Relaxed crystal structures

Cd3In2Se6 (R3), relaxed in r2SCAN+rVV10:
{"group": "R3", "cell": {"a": 7.308, "c": 20.548}, "sites": [["Cd", "9b", 0.0021, 0.3068, 0], ["In", "3a", 0, 0, 0.1659], ["In", "3a", 0, 0, 0.4987], ["Se", "3a", 0, 0, 0.2927], ["Se", "3a", 0, 0, 0.6258], ["Se", "3a", 0, 0, 0.9389], ["Se", "9b", 0.0156, 0.3498, 0.4617]]}

Cd4SiSe6 (Cc), relaxed in r2SCAN+rVV10:
{"group": "Cc", "cell": {"a": 12.868, "b": 7.376, "c": 12.842, "beta": 110.08}, "sites": [["Cd", "4a", 0, 0.0718, 0], ["Cd", "4a", 0.1314, 0.2995, 0.343], ["Cd", "4a", 0.315, 0.3914, 0.6943], ["Cd", "4a", 0.3414, 0.105, 0.0091], ["Si", "4a", 0.0663, 0.2336, 0.7569], ["Se", "4a", 0.1071, 0.4797, 0.6708], ["Se", "4a", 0.1421, 0.2791, 0.9423], ["Se", "4a", 0.1416, 0.0119, 0.2066], ["Se", "4a", 0.3216, 0.2507, 0.5074], ["Se", "4a", 0.3806, 0.2555, 0.2102], ["Se", "4a", 0.4465, 0.2654, 0.8866]]}

Tl2Cd5Se8 (I-4m2), relaxed in r2SCAN+rVV10:
{"group": "I-4m2", "cell": {"a": 8.518, "c": 11.964}, "sites": [["Tl", "4e", 0, 0, 0.2351], ["Cd", "2c", 0, 0.5, 0.25], ["Cd", "8g", 0.2363, 0.2363, 0], ["Se", "8i", 0.2487, 0, 0.6219], ["Se", "8i", 0.277, 0, 0.1371]]}

MgCdSe2 (P-4m2), relaxed in r2SCANh:
{"group": "P-4m2", "cell": {"a": 4.276, "c": 6.004}, "sites": [["Mg", "1a", 0, 0, 0], ["Cd", "1c", 0.5, 0.5, 0.5], ["Se", "2g", 0, 0.5, 0.2391]]}
